Relaxed structures from a DFT study of Ir on Pd's site in free-standing monolayer PdSe2 (pentagonal)

They can include metastable forms and reference structures, such as a clean host or a free molecule. Learned potentials proposed many of the starting structures, and made any amorphous part.

A slab (IrPd23Se48, charge +2, net moment 3 μB), relaxed in r2SCAN+rVV10:
72
Lattice="16.9274 11.692 0 -16.9274 11.692 0 0 0 18" pbc="T T F"
Se -1.297 1.414 8.121
Se -2.894 4.332 8.174
Se 2.875 4.353 8.189
Se 10.054 7.24 8.238
Se -1.245 7.254 8.166
Se 14.054 10.147 8.177
Se -2.849 10.165 8.206
Se 2.823 10.17 8.243
Se -6.861 13.083 8.245
Se -1.219 13.075 8.199
Se -2.847 15.996 8.193
Se -1.23 18.914 8.184
Se -6.871 7.236 8.278
Se 4.445 7.26 8.274
Se -8.482 10.163 8.312
Se 8.434 10.172 8.272
Se 4.432 13.099 8.299
Se 10.049 13.087 8.265
Se -8.48 16.017 8.262
Se 2.822 16.011 8.285
Se 8.431 16.008 8.307
Se -14.086 10.172 8.42
Se -12.51 13.073 8.422
Se 4.444 18.931 8.366
Pd -0.658 3.637 8.866
Pd -0.624 9.47 8.946
Pd 13.464 12.388 8.947
Pd -0.652 21.143 8.945
Pd 5.056 3.646 9.042
Pd -3.448 6.553 8.973
Pd 2.205 6.553 8.955
Pd 7.849 6.555 9.034
Pd -6.253 9.471 9.023
Pd 5.03 9.482 9.047
Pd 10.66 9.47 9
Ir -14.726 12.392 8.988
Pd -3.436 12.394 8.973
Pd 2.202 12.394 9.009
Pd -6.256 15.318 8.997
Pd -0.627 15.305 8.957
Pd 10.658 15.317 9.028
Pd -3.444 18.232 8.953
Pd -9.077 6.543 9.077
Pd -11.866 9.459 9.145
Pd -9.059 12.399 9.065
Pd 7.84 12.395 9.053
Pd 5.028 15.317 9.084
Pd 2.2 18.234 9.051
Se -0.013 0.025 9.573
Se 1.566 2.919 9.571
Se -4.038 2.925 9.723
Se -0.033 5.852 9.654
Se -4.025 8.782 9.745
Se 1.586 8.774 9.731
Se -0.027 11.689 9.724
Se -4.031 14.623 9.734
Se -0.044 17.53 9.721
Se -5.65 17.55 9.748
Se -4.041 20.459 9.726
Se -5.649 5.856 9.782
Se 5.635 5.874 9.805
Se 7.252 8.787 9.803
Se -5.645 11.708 9.767
Se 5.622 11.706 9.818
Se 11.269 11.697 9.771
Se -9.651 14.646 9.816
Se 1.578 14.62 9.771
Se 7.248 14.618 9.835
Se 1.527 20.437 9.803
Se -9.637 8.768 9.864
Se -11.232 11.686 9.879
Se 5.643 17.533 9.869

A slab (IrPd23Se48, charge +1), relaxed in r2SCAN+rVV10:
72
Lattice="16.9274 11.692 0 -16.9274 11.692 0 0 0 18" pbc="T T F"
Se 2.89 4.367 8.122
Se -1.255 7.253 8.109
Se -2.844 10.176 8.145
Se -1.304 1.389 8.172
Se -2.913 4.314 8.178
Se -6.875 7.229 8.237
Se 4.448 7.267 8.183
Se 10.068 7.254 8.248
Se -8.472 10.16 8.238
Se 2.834 10.187 8.192
Se -6.851 13.09 8.177
Se -1.217 13.097 8.177
Se -8.466 16.019 8.192
Se -2.836 16.021 8.219
Se 8.447 10.169 8.268
Se 14.064 10.153 8.279
Se -12.491 13.021 8.294
Se 4.434 13.104 8.291
Se 10.052 13.084 8.296
Se 2.818 16.02 8.336
Se 8.429 15.996 8.295
Se -1.223 18.943 8.304
Se 4.431 18.921 8.391
Se -14.087 10.2 8.611
Pd -0.678 3.637 8.88
Pd 5.055 3.612 8.935
Pd -3.447 6.553 8.942
Pd 2.209 6.557 8.877
Pd -0.625 9.47 8.884
Pd -3.433 12.399 8.932
Pd 7.85 6.551 8.98
Pd -6.247 9.469 8.952
Pd 5.032 9.479 8.995
Pd 10.658 9.472 9.045
Ir -14.725 12.394 9.014
Pd -9.045 12.398 8.999
Pd 2.203 12.394 8.99
Pd 13.45 12.39 9.009
Pd -6.253 15.316 8.954
Pd -0.627 15.309 8.993
Pd 10.652 15.319 9.043
Pd -3.445 18.238 9.022
Pd -9.075 6.542 9.052
Pd -11.844 9.46 9.13
Pd 7.839 12.389 9.056
Pd 5.03 15.318 9.101
Pd 2.195 18.231 9.122
Pd -0.649 21.175 9.079
Se 1.562 2.896 9.405
Se -0.027 5.872 9.609
Se -0.032 0.073 9.73
Se 5.628 5.848 9.7
Se -4.022 8.793 9.694
Se 1.587 8.771 9.651
Se -5.644 11.704 9.698
Se -0.028 11.685 9.689
Se -9.656 14.636 9.732
Se -4.04 14.618 9.725
Se -4.053 2.938 9.764
Se -5.648 5.868 9.756
Se -9.608 8.779 9.823
Se 7.24 8.77 9.776
Se -11.214 11.705 9.846
Se 5.621 11.692 9.807
Se 11.253 11.698 9.823
Se 1.572 14.599 9.79
Se 7.248 14.612 9.842
Se -5.663 17.532 9.752
Se -0.042 17.517 9.814
Se -4.058 20.46 9.814
Se 5.66 17.533 9.883
Se 1.515 20.416 9.891

A slab (IrPd23Se48, charge +1, net moment 2 μB), relaxed in r2SCAN+rVV10:
72
Lattice="16.9274 11.692 0 -16.9274 11.692 0 0 0 18" pbc="T T F"
Se -1.299 1.408 8.149
Se -2.895 4.331 8.197
Se 2.876 4.364 8.198
Se -1.246 7.263 8.202
Se 14.059 10.15 8.248
Se -6.865 7.237 8.266
Se 10.062 7.243 8.302
Se 4.44 7.263 8.282
Se -8.472 10.17 8.301
Se -2.842 10.178 8.259
Se 2.822 10.174 8.285
Se 8.446 10.161 8.297
Se -6.848 13.086 8.301
Se -1.224 13.084 8.28
Se 4.423 13.087 8.309
Se 10.051 13.081 8.282
Se -8.461 16.018 8.296
Se -2.85 15.999 8.287
Se 2.812 16.004 8.309
Se 8.436 16 8.284
Se -1.239 18.92 8.274
Se 4.438 18.917 8.33
Se -14.102 10.161 8.372
Se -12.529 13.086 8.448
Pd -0.664 3.636 8.892
Ir -14.744 12.383 8.915
Pd 5.057 3.647 9.048
Pd -9.075 6.54 9.047
Pd -3.449 6.555 8.996
Pd 2.205 6.554 8.98
Pd -6.254 9.467 9.034
Pd -0.624 9.473 9.002
Pd 13.463 12.394 8.996
Pd -0.627 15.311 9.044
Pd 10.656 15.315 9.03
Pd -3.445 18.235 9.049
Pd -0.641 21.157 8.997
Pd 7.849 6.553 9.062
Pd -11.876 9.452 9.096
Pd 5.03 9.481 9.071
Pd 10.663 9.472 9.06
Pd -9.06 12.4 9.075
Pd -3.436 12.396 9.056
Pd 2.201 12.394 9.054
Pd 7.842 12.39 9.06
Pd -6.252 15.317 9.065
Pd 5.027 15.313 9.077
Pd 2.205 18.233 9.066
Se 1.558 2.901 9.546
Se -0.022 0.044 9.655
Se -0.029 5.851 9.685
Se -4.047 2.936 9.757
Se -5.655 5.854 9.781
Se 5.63 5.873 9.817
Se -9.649 8.761 9.828
Se -4.034 8.779 9.783
Se 1.586 8.768 9.766
Se 7.248 8.784 9.833
Se -5.646 11.69 9.819
Se -0.018 11.691 9.798
Se 5.628 11.707 9.838
Se 11.265 11.705 9.809
Se -9.654 14.644 9.833
Se -4.037 14.623 9.833
Se 1.586 14.619 9.818
Se 7.247 14.619 9.825
Se -5.654 17.55 9.822
Se -0.021 17.538 9.79
Se 5.647 17.533 9.846
Se 1.549 20.445 9.806
Se -4.043 20.472 9.81
Se -11.239 11.667 9.851

A slab (IrPd23Se48, net moment 1 μB), relaxed in r2SCAN+rVV10:
72
Lattice="16.9274 11.692 0 -16.9274 11.692 0 0 0 18" pbc="T T F"
Se -1.277 1.397 8.199
Se -2.874 4.321 8.228
Se 2.848 4.347 8.209
Se -6.866 7.238 8.248
Se -1.239 7.248 8.218
Se 10.063 7.244 8.244
Se 4.429 7.254 8.246
Se -8.469 10.161 8.242
Se -2.84 10.165 8.232
Se 2.813 10.17 8.248
Se 14.076 10.168 8.242
Se -6.853 13.091 8.221
Se -1.224 13.085 8.229
Se -8.474 16.013 8.237
Se -2.838 16.01 8.235
Se -1.234 18.932 8.245
Se 8.445 10.167 8.257
Se -12.514 13.068 8.278
Se 4.42 13.09 8.268
Se 10.054 13.086 8.265
Se 2.813 16.012 8.269
Se 8.443 16.006 8.258
Se 4.419 18.935 8.295
Se -14.103 10.195 8.378
Pd -0.651 3.628 8.946
Pd 5.039 3.625 8.995
Pd -9.079 6.546 9.017
Pd 7.848 6.55 9.004
Pd -3.447 6.551 9.002
Pd 2.206 6.552 8.979
Pd -6.255 9.47 8.999
Pd -0.624 9.471 8.986
Pd 5.025 9.476 9.021
Pd 10.66 9.471 9.016
Ir -14.727 12.394 8.999
Pd -9.059 12.392 9.002
Pd -3.439 12.394 8.994
Pd 2.2 12.394 9.011
Pd 7.84 12.394 9.025
Pd 13.461 12.395 9.004
Pd -6.258 15.318 8.995
Pd -0.623 15.312 8.995
Pd 5.025 15.317 9.034
Pd 10.657 15.317 9.022
Pd -3.446 18.237 9.002
Pd 2.196 18.236 9.032
Pd -0.638 21.163 9.004
Pd -11.876 9.467 9.056
Se 1.576 2.898 9.618
Se -0.011 0.028 9.721
Se -0.017 5.849 9.714
Se 1.589 8.774 9.749
Se -4.054 2.933 9.771
Se -5.659 5.857 9.774
Se 5.636 5.855 9.76
Se -9.655 8.776 9.784
Se -4.041 8.782 9.764
Se 7.241 8.776 9.776
Se -11.25 11.7 9.801
Se -5.654 11.703 9.752
Se -0.02 11.697 9.753
Se 5.627 11.702 9.791
Se 11.257 11.696 9.791
Se -9.676 14.62 9.76
Se -4.044 14.622 9.758
Se 1.587 14.619 9.772
Se 7.241 14.623 9.79
Se -5.66 17.545 9.765
Se -0.029 17.536 9.764
Se 5.639 17.542 9.798
Se 1.553 20.444 9.792
Se -4.05 20.467 9.768

A slab (IrPd23Se48, net moment 1 μB), relaxed in r2SCAN+rVV10:
72
Lattice="16.9274 11.692 0 -16.9274 11.692 0 0 0 18" pbc="T T F"
Se -1.525 1.648 7.771
Se -16.747 11.637 7.796
Se -13.904 10.123 8.063
Se 13.941 10.138 8.064
Se 2.869 4.38 8.324
Se -12.405 13.114 8.287
Se -1.284 18.836 8.264
Se -2.937 4.422 8.365
Se 10.045 7.241 8.538
Se 10.021 13.105 8.528
Se 4.496 18.889 8.476
Pd -0.666 21.157 8.498
Se -1.252 7.284 8.564
Se 4.428 7.279 8.56
Se 8.431 10.175 8.59
Ir -14.687 12.38 8.568
Se -8.457 16.005 8.567
Se -2.858 15.954 8.552
Se 2.841 15.979 8.575
Se -6.867 7.25 8.69
Se -8.447 10.151 8.657
Se -2.849 10.171 8.705
Se 2.806 10.176 8.667
Se -6.846 13.081 8.668
Se -1.229 13.066 8.676
Se 4.425 13.075 8.668
Se 8.437 16.026 8.658
Pd -0.67 3.631 8.859
Pd 13.488 12.391 8.938
Pd 2.215 18.264 9.096
Pd 5.031 3.637 9.18
Pd 2.201 6.532 9.23
Pd -11.862 9.458 9.199
Pd 10.679 9.482 9.235
Pd -3.449 18.233 9.18
Pd 7.842 6.543 9.318
Pd -9.084 12.393 9.345
Pd -0.619 15.328 9.314
Pd 10.674 15.311 9.316
Pd -9.087 6.558 9.43
Pd -3.451 6.57 9.358
Pd -0.618 9.468 9.413
Pd 5.028 9.477 9.395
Pd 2.202 12.401 9.43
Pd 7.846 12.397 9.386
Pd -6.256 15.328 9.38
Pd 5.035 15.311 9.402
Se 1.506 20.566 9.439
Se 1.516 2.753 9.498
Pd -6.249 9.471 9.467
Pd -3.443 12.4 9.46
Se -3.967 20.518 9.807
Se -3.986 2.895 9.875
Se -0.008 5.739 9.898
Se 11.355 11.706 9.934
Se -0.006 17.622 9.878
Se 5.617 5.837 10.04
Se -11.35 11.707 9.951
Se -9.725 14.625 10.048
Se 1.591 8.719 10.122
Se 7.251 8.762 10.112
Se 1.585 14.659 10.122
Se -5.635 17.583 10.059
Se 5.599 17.561 10.125
Se -5.638 5.821 10.154
Se -9.713 8.795 10.161
Se -4.035 8.768 10.229
Se -5.659 11.709 10.222
Se -0.003 11.693 10.2
Se 5.644 11.695 10.187
Se 7.248 14.621 10.179
Se -4.041 14.652 10.165

A slab (IrPd23Se48, charge +1, net moment 2 μB), relaxed in HSE06:
72
Lattice="17.0428 11.6918 0 -17.0428 11.6918 0 0 0 17" pbc="T T F"
Se -1.306 1.406 7.644
Se -1.265 7.255 7.638
Se -2.895 4.32 7.663
Se 2.917 4.353 7.71
Se -6.929 7.235 7.724
Se 10.118 7.242 7.736
Se 4.452 7.253 7.738
Se 14.172 10.145 7.721
Se -2.855 10.173 7.675
Se 2.852 10.17 7.712
Se 8.515 10.163 7.728
Se -6.924 13.08 7.748
Se -1.244 13.086 7.691
Se 4.443 13.09 7.747
Se 10.11 13.085 7.728
Se -8.521 16.015 7.749
Se -2.855 16.007 7.712
Se 8.502 16.001 7.744
Se -1.245 18.928 7.746
Se -8.534 10.173 7.783
Se 2.841 16.011 7.776
Se 4.462 18.913 7.846
Se -14.195 10.152 7.975
Se -12.637 13.082 8.088
Pd -0.668 3.641 8.36
Pd -3.474 6.555 8.415
Pd 2.215 6.556 8.428
Pd -0.632 9.476 8.4
Ir -14.856 12.377 8.438
Pd -3.462 12.398 8.442
Pd 13.553 12.392 8.439
Pd -9.135 6.536 8.506
Pd 7.904 6.559 8.488
Pd -6.302 9.47 8.462
Pd 5.064 9.48 8.483
Pd 10.733 9.473 8.476
Pd 2.215 12.394 8.459
Pd 7.895 12.391 8.477
Pd -6.298 15.317 8.47
Pd -0.633 15.311 8.451
Pd 5.06 15.31 8.519
Pd 10.728 15.319 8.464
Pd -3.467 18.238 8.47
Pd 2.217 18.228 8.545
Pd -0.652 21.158 8.486
Pd 5.102 3.655 8.555
Pd -11.952 9.441 8.612
Pd -9.123 12.406 8.553
Se 1.555 2.915 9.013
Se -0.043 0.054 9.143
Se -0.033 5.872 9.109
Se -4.091 2.937 9.175
Se -5.681 5.862 9.193
Se 5.684 5.895 9.243
Se -4.071 8.787 9.166
Se 1.582 8.783 9.156
Se 7.291 8.797 9.226
Se -5.669 11.698 9.209
Se -0.016 11.698 9.168
Se 5.675 11.708 9.227
Se 11.345 11.708 9.212
Se -4.075 14.627 9.201
Se 1.579 14.613 9.215
Se 7.286 14.616 9.236
Se -5.683 17.548 9.205
Se -0.021 17.53 9.221
Se -4.092 20.469 9.221
Se -9.714 8.761 9.283
Se -9.705 14.666 9.29
Se 5.706 17.52 9.296
Se 1.521 20.422 9.307
Se -11.28 11.649 9.362

A slab (IrPd23Se48, charge +1), relaxed in HSE06:
72
Lattice="17.0428 11.6918 0 -17.0428 11.6918 0 0 0 17" pbc="T T F"
Se -1.33 1.375 7.61
Se -2.939 4.311 7.627
Se 2.969 4.383 7.555
Se -1.291 7.264 7.553
Se -2.859 10.178 7.63
Se -6.94 7.229 7.731
Se 10.121 7.244 7.737
Se 4.47 7.262 7.671
Se 14.168 10.138 7.75
Se 2.862 10.185 7.676
Se 8.509 10.162 7.746
Se -6.916 13.083 7.703
Se -1.238 13.096 7.672
Se -8.518 16.009 7.712
Se -2.848 16.016 7.72
Se -8.526 10.165 7.774
Se -12.556 12.989 7.837
Se 4.449 13.105 7.788
Se 10.099 13.083 7.761
Se 8.488 15.998 7.788
Se -1.239 18.943 7.815
Se 2.845 16.028 7.864
Se 4.46 18.921 7.977
Pd -0.702 3.642 8.266
Pd 2.218 6.555 8.31
Pd -0.633 9.472 8.334
Pd 5.096 3.6 8.433
Pd -3.48 6.555 8.378
Pd -6.292 9.468 8.438
Se -14.155 10.216 8.405
Pd -3.457 12.4 8.41
Pd 13.535 12.385 8.438
Pd -6.297 15.314 8.446
Pd 7.9 6.549 8.458
Pd 5.063 9.478 8.464
Pd 10.726 9.471 8.497
Ir -14.829 12.393 8.518
Pd -9.105 12.401 8.53
Pd 2.215 12.393 8.462
Pd 7.888 12.386 8.512
Pd -0.634 15.308 8.473
Pd 10.72 15.318 8.489
Pd -3.47 18.239 8.496
Se 1.54 2.882 8.625
Pd -9.133 6.537 8.554
Pd 5.062 15.315 8.597
Pd -0.666 21.185 8.565
Pd -11.909 9.452 8.721
Pd 2.211 18.23 8.661
Se -0.035 5.874 8.992
Se -4.059 8.789 9.133
Se 1.582 8.766 9.079
Se -0.021 11.684 9.136
Se -0.066 0.104 9.181
Se -4.094 2.934 9.175
Se -5.676 5.867 9.195
Se 5.673 5.85 9.156
Se 7.278 8.776 9.22
Se -5.665 11.702 9.169
Se 11.337 11.705 9.24
Se -9.73 14.649 9.229
Se -4.078 14.621 9.185
Se -5.692 17.54 9.207
Se -4.103 20.466 9.25
Se -9.665 8.777 9.325
Se 5.668 11.693 9.251
Se 1.567 14.597 9.256
Se 7.291 14.608 9.291
Se -0.042 17.516 9.29
Se -11.27 11.714 9.388
Se 5.727 17.515 9.391
Se 1.456 20.391 9.447

A slab (IrPd23Se48, net moment 1 μB), relaxed in HSE06:
72
Lattice="17.0428 11.6918 0 -17.0428 11.6918 0 0 0 17" pbc="T T F"
Se -1.28 1.388 7.735
Se -2.874 4.314 7.743
Se 2.872 4.34 7.723
Se -1.256 7.245 7.725
Se -2.848 10.163 7.739
Se -6.914 13.087 7.742
Se -1.242 13.085 7.744
Se -6.927 7.235 7.765
Se 4.447 7.249 7.759
Se 10.12 7.241 7.765
Se -8.52 10.159 7.761
Se 2.842 10.167 7.761
Se 8.512 10.164 7.777
Se 14.186 10.164 7.768
Se -12.603 13.067 7.78
Se 4.441 13.088 7.786
Se 10.111 13.083 7.785
Se -8.522 16.009 7.757
Se -2.846 16.009 7.755
Se 2.842 16.009 7.788
Se 8.51 16.003 7.782
Se -1.25 18.931 7.772
Se 4.44 18.93 7.816
Se -14.195 10.184 7.893
Pd -0.649 3.628 8.448
Pd 5.071 3.624 8.489
Pd -9.143 6.545 8.518
Pd -3.469 6.55 8.486
Pd 7.9 6.548 8.5
Pd 2.219 6.552 8.47
Pd -6.3 9.47 8.49
Pd -0.627 9.471 8.472
Pd 5.058 9.474 8.512
Pd 10.732 9.47 8.514
Ir -14.827 12.394 8.502
Pd -9.127 12.393 8.499
Pd -3.461 12.394 8.483
Pd 2.216 12.394 8.503
Pd 7.893 12.393 8.524
Pd 13.559 12.394 8.503
Pd -6.301 15.317 8.49
Pd -0.626 15.313 8.493
Pd 5.059 15.316 8.533
Pd 10.731 15.317 8.515
Pd -3.469 18.238 8.503
Pd 2.212 18.235 8.532
Pd -0.641 21.163 8.512
Pd -11.962 9.467 8.551
Se 1.584 2.913 9.108
Se -0.009 0.028 9.221
Se -4.09 2.936 9.242
Se -5.684 5.86 9.241
Se -0.009 5.856 9.184
Se 5.681 5.856 9.23
Se -4.078 8.784 9.224
Se 1.589 8.777 9.216
Se 7.277 8.777 9.249
Se -5.68 11.704 9.221
Se -0.01 11.699 9.221
Se -9.755 14.623 9.234
Se -4.081 14.624 9.228
Se 1.589 14.621 9.245
Se -5.689 17.546 9.239
Se -0.016 17.539 9.243
Se -4.089 20.469 9.245
Se -9.739 8.781 9.257
Se -11.33 11.707 9.267
Se 5.673 11.702 9.263
Se 11.347 11.7 9.262
Se 7.279 14.624 9.267
Se 5.686 17.543 9.277
Se 1.559 20.447 9.277

A slab (IrPd23Se48, charge +2, net moment 1 μB), relaxed in HSE06:
72
Lattice="17.0428 11.6918 0 -17.0428 11.6918 0 0 0 17" pbc="T T F"
Se -1.303 1.405 7.656
Se -2.896 4.327 7.675
Se 2.91 4.352 7.719
Se -6.929 7.24 7.74
Se -1.256 7.258 7.662
Se -2.86 10.176 7.697
Se 8.513 10.158 7.749
Se 14.17 10.151 7.737
Se -1.246 13.095 7.707
Se -2.86 16.011 7.741
Se 8.498 15.993 7.745
Se 4.457 7.241 7.761
Se 10.123 7.245 7.764
Se -8.534 10.166 7.774
Se 2.843 10.163 7.766
Se -6.918 13.084 7.759
Se 4.448 13.074 7.783
Se 10.112 13.086 7.757
Se -8.522 16.01 7.757
Se 2.846 16.009 7.795
Se -1.245 18.926 7.755
Se 4.459 18.907 7.828
Se -14.198 10.153 7.963
Se -12.635 13.077 8.061
Pd -0.669 3.641 8.373
Pd -3.471 6.56 8.435
Pd -0.638 9.479 8.436
Ir -14.857 12.378 8.425
Pd -9.14 6.533 8.502
Pd 2.216 6.55 8.454
Pd 7.904 6.555 8.501
Pd -6.303 9.47 8.473
Pd 5.064 9.47 8.51
Pd 10.735 9.475 8.497
Pd -9.123 12.4 8.544
Pd -3.463 12.399 8.461
Pd 2.211 12.39 8.484
Pd 7.896 12.39 8.505
Pd 13.555 12.396 8.459
Pd -6.299 15.318 8.49
Pd -0.633 15.316 8.475
Pd 5.067 15.305 8.526
Pd 10.728 15.319 8.476
Pd -3.465 18.24 8.497
Pd 2.215 18.229 8.543
Pd -0.651 21.158 8.49
Pd 5.101 3.649 8.552
Pd -11.953 9.437 8.592
Se 1.557 2.91 9.019
Se -0.034 5.867 9.137
Se -0.039 0.053 9.152
Se -4.086 2.946 9.19
Se -5.682 5.86 9.19
Se -4.072 8.792 9.188
Se 1.573 8.768 9.179
Se -5.674 11.697 9.217
Se -0.028 11.712 9.194
Se 11.346 11.708 9.229
Se -4.078 14.627 9.224
Se 1.587 14.611 9.218
Se -5.684 17.549 9.225
Se -0.023 17.541 9.242
Se -4.086 20.476 9.237
Se 5.686 5.881 9.259
Se -9.718 8.76 9.276
Se 7.297 8.791 9.25
Se -11.286 11.646 9.344
Se 5.676 11.693 9.253
Se 7.296 14.621 9.258
Se -9.707 14.655 9.29
Se 5.696 17.521 9.291
Se 1.529 20.423 9.301

A slab (IrPd23Se48, charge -1), relaxed in r2SCAN+rVV10:
72
Lattice="16.9274 11.692 0 -16.9274 11.692 0 0 0 18" pbc="T T F"
Se -1.259 1.393 8.172
Se -2.862 4.332 8.187
Se 2.821 4.327 8.227
Se -1.224 7.242 8.233
Se 10.064 7.238 8.242
Se 4.428 7.251 8.243
Se -2.839 10.161 8.25
Se 8.448 10.17 8.245
Se 14.102 10.176 8.213
Se -6.863 13.092 8.248
Se -1.225 13.083 8.247
Se 10.055 13.086 8.246
Se 8.444 16.013 8.238
Se -1.231 18.917 8.246
Se -6.872 7.246 8.253
Se -14.101 10.208 8.299
Se -8.482 10.155 8.279
Se 2.805 10.166 8.251
Se -12.547 13.09 8.316
Se 4.414 13.092 8.257
Se -8.484 16.004 8.274
Se -2.833 16.007 8.257
Se 2.808 16.018 8.263
Se 4.397 18.961 8.292
Pd -0.632 3.616 8.927
Pd 5.023 3.634 9.027
Pd -9.083 6.546 9.017
Pd -3.442 6.55 8.991
Pd 2.21 6.549 8.988
Pd 7.848 6.551 9.01
Pd -6.258 9.47 9.018
Pd -0.621 9.468 9.002
Pd 5.021 9.478 9.008
Pd 10.665 9.471 8.997
Ir -14.727 12.394 9.003
Pd -9.069 12.386 9.03
Pd -3.439 12.39 9.009
Pd 2.2 12.393 9.012
Pd 7.841 12.398 9.008
Pd 13.472 12.4 8.972
Pd -6.262 15.317 9.02
Pd -0.619 15.31 9.014
Pd 5.022 15.32 9.016
Pd 10.661 15.317 8.993
Pd -3.446 18.236 9.005
Pd 2.19 18.239 9.034
Pd -0.622 21.153 8.982
Pd -11.895 9.478 9.075
Se -4.041 2.94 9.726
Se 1.571 2.886 9.708
Se -0.001 5.824 9.719
Se -16.908 11.699 9.689
Se -4.038 20.477 9.737
Se -5.652 5.849 9.758
Se 5.635 5.868 9.769
Se -9.665 8.764 9.816
Se -4.041 8.774 9.775
Se 1.59 8.769 9.76
Se 7.236 8.779 9.761
Se -11.266 11.701 9.828
Se -5.654 11.701 9.768
Se -0.014 11.694 9.765
Se 5.628 11.705 9.774
Se 11.269 11.697 9.763
Se -9.7 14.609 9.792
Se -4.046 14.618 9.774
Se 1.596 14.62 9.774
Se 7.241 14.627 9.765
Se -5.661 17.55 9.775
Se -0.028 17.537 9.779
Se 5.626 17.548 9.778
Se 1.579 20.464 9.787

A slab (IrPd23Se48, charge -1), relaxed in HSE06:
72
Lattice="17.0428 11.6918 0 -17.0428 11.6918 0 0 0 17" pbc="T T F"
Se -1.265 1.381 7.708
Se -2.866 4.326 7.706
Se 14.211 10.175 7.739
Se 2.843 4.318 7.754
Se -6.933 7.245 7.775
Se -1.239 7.237 7.752
Se 4.449 7.247 7.761
Se 10.122 7.234 7.763
Se -14.19 10.206 7.816
Se -8.53 10.152 7.801
Se -2.847 10.159 7.769
Se 2.833 10.164 7.767
Se 8.515 10.166 7.762
Se -12.644 13.092 7.828
Se -6.92 13.089 7.774
Se -1.243 13.081 7.769
Se 4.434 13.09 7.775
Se 10.112 13.082 7.761
Se -8.533 15.998 7.799
Se -2.841 16.006 7.783
Se 2.837 16.014 7.783
Se 8.509 16.012 7.759
Se -1.25 18.915 7.772
Se 4.414 18.959 7.81
Pd -0.632 3.613 8.429
Pd 5.054 3.632 8.525
Pd -9.148 6.548 8.518
Pd -3.464 6.548 8.483
Pd 2.226 6.548 8.483
Pd 7.901 6.55 8.508
Pd -6.301 9.471 8.517
Pd -0.625 9.467 8.498
Pd 5.054 9.477 8.501
Pd 10.737 9.471 8.491
Ir -14.828 12.394 8.503
Pd -9.135 12.387 8.529
Pd -3.462 12.39 8.509
Pd 2.216 12.393 8.508
Pd 7.894 12.397 8.502
Pd 13.568 12.4 8.474
Pd -6.305 15.317 8.521
Pd -0.622 15.31 8.516
Pd 5.056 15.32 8.512
Pd 10.733 15.316 8.486
Pd -3.469 18.237 8.506
Pd 2.204 18.24 8.531
Pd -0.623 21.154 8.488
Pd -11.981 9.481 8.57
Se -4.08 2.944 9.198
Se 1.573 2.889 9.192
Se 0.012 5.827 9.192
Se -5.679 5.851 9.226
Se 5.683 5.871 9.243
Se -4.079 8.775 9.245
Se 1.591 8.773 9.231
Se 7.274 8.781 9.232
Se -17.012 11.697 9.18
Se -5.681 11.704 9.246
Se -0.003 11.696 9.239
Se 5.676 11.707 9.245
Se 11.354 11.7 9.233
Se 1.599 14.623 9.249
Se 7.279 14.629 9.238
Se -4.078 20.482 9.212
Se -9.748 8.77 9.291
Se -11.343 11.712 9.294
Se -9.779 14.609 9.269
Se -4.084 14.62 9.251
Se -0.017 17.54 9.258
Se -5.69 17.553 9.251
Se 5.67 17.552 9.251
Se 1.588 20.47 9.261

A slab (IrPd23Se48, charge -2, net moment 1 μB), relaxed in r2SCAN+rVV10:
72
Lattice="16.9274 11.692 0 -16.9274 11.692 0 0 0 18" pbc="T T F"
Se -1.243 1.383 8.135
Se -2.843 4.329 8.116
Se 2.824 4.324 8.183
Se -1.209 7.237 8.151
Se 4.438 7.255 8.229
Se -2.821 10.162 8.221
Se 2.806 10.175 8.227
Se 14.124 10.162 8.211
Se -1.212 13.091 8.234
Se 10.043 13.082 8.234
Se -6.894 7.248 8.263
Se 10.056 7.232 8.266
Se -14.098 10.201 8.337
Se -8.499 10.164 8.347
Se 8.442 10.173 8.282
Se -12.538 13.082 8.341
Se -6.873 13.087 8.287
Se 4.419 13.104 8.292
Se -8.5 16.008 8.309
Se -2.812 16.014 8.271
Se 2.801 16.027 8.29
Se 8.42 16.028 8.275
Se -1.211 18.911 8.264
Se 4.406 18.96 8.358
Pd -0.621 3.615 8.873
Pd -3.427 6.545 8.922
Pd 2.216 6.547 8.943
Pd 13.486 12.394 8.932
Pd 5.014 3.637 9.034
Pd 7.833 6.553 9.037
Pd -6.254 9.466 9.027
Pd -0.604 9.46 8.953
Pd 5.015 9.479 9.009
Pd 10.67 9.469 9.004
Ir -14.725 12.394 9.012
Pd -3.427 12.384 8.995
Pd 2.205 12.392 9.016
Pd 7.832 12.406 9.033
Pd -6.267 15.323 9.037
Pd -0.607 15.311 9.033
Pd 10.657 15.323 8.967
Pd -3.43 18.238 9.014
Pd -0.607 21.151 8.999
Pd -9.095 6.551 9.072
Pd -11.9 9.481 9.138
Pd -9.081 12.397 9.087
Pd 5.012 15.33 9.069
Pd 2.192 18.242 9.082
Se 0.016 0.016 9.684
Se -4.025 2.94 9.652
Se 1.575 2.896 9.682
Se -0.002 5.828 9.654
Se -5.632 5.851 9.722
Se -4.021 8.757 9.722
Se 1.604 8.76 9.735
Se -0.013 11.683 9.74
Se 11.277 11.709 9.739
Se -4.026 20.478 9.732
Se 5.613 5.876 9.781
Se 7.218 8.778 9.781
Se -5.643 11.7 9.782
Se 5.619 11.7 9.803
Se -9.719 14.624 9.825
Se -4.043 14.611 9.756
Se 1.606 14.612 9.803
Se 7.232 14.632 9.795
Se -0.026 17.535 9.811
Se -5.653 17.557 9.788
Se 1.586 20.466 9.841
Se -9.674 8.767 9.882
Se -11.279 11.71 9.884
Se 5.619 17.556 9.86
